Cubic PtSbAs from first principles

The starting structure is a guess, made by putting other elements into another crystal's structure, and relaxing or resizing it with learned potentials.

Method
We optimised the atoms and lattice with plane-wave r2SCAN in our DFT code, keeping the symmetry. We then ran G0W0@r2SCAN (VASP) on the result. For comparison we relaxed it with PBEsol (our DFT code) and the machine-learned potential PET-MAD-S 1.6.

Computing times, on virtual CPUs of a shared AMD EPYC server
Method | k-points | One run
r2SCAN (our DFT code) | 4×4×4 | 49 s on 1 CPU
r2SCAN (VASP) | 4×4×4 | not given
PBEsol (our DFT code) | 4×4×4 | 26 s on 1 CPU
revTPSS (VASP) | 4×4×4 | not given
rMS-RPBEl (VASP) | 4×4×4 | not given
N12-SX (VASP) | 3×3×3 | not given
HSE06 (VASP) | 3×3×3 | not given
G0W0@r2SCAN (VASP) | 3×3×3 | not given
PET-MAD-S 1.6 | n/a | under 1 s on 1 CPU
One run is the wall time to compute the 12-atom cell from scratch, at fixed geometry with those k-points, plus any analysis of its bands, orbitals and charges, which differs between methods. Semilocal runs correct the energies, forces and stresses of N12-SX (VASP) and HSE06 (VASP) for a coarse k-mesh, and a single run's time leaves them out.

The G0W0@r2SCAN k-mesh misses a band edge, which was reached by a step of 0.45 eV along the r2SCAN bands. Spin-orbit coupling is left out of the properties listed below, though the crystal holds Pt and Sb.

Structure
Cubic, P213 (No. 198), with a = 6.261 Å
As 4a (0.129, 0.871, 0.371)
Sb 4a (0.130, 0.370, 0.630)
Pt 4a (0.241, 0.241, 0.241)

Stability
At 0 K, PBEsol finds no imaginary vibration at the zone centre.

Properties
Property | r2SCAN | G0W0@r2SCAN | PBEsol | PET-MAD-S 1.6
Band gap (eV) | 0.14 | 0.57 | 0.00 | n/a
Formation energy (eV/atom) | −0.547 | n/a | −0.506 | −0.538
Volume per atom (Å³) | 20.45 | n/a | 20.09 | 20.62
Bulk modulus (GPa) | n/a | n/a | 136 | 112
Shear modulus (GPa) | n/a | n/a | 76 | 64
Debye temperature from elasticity (K) | n/a | n/a | 322 | 298
Highest TO phonon at Γ (cm⁻¹) | n/a | n/a | 239 | 240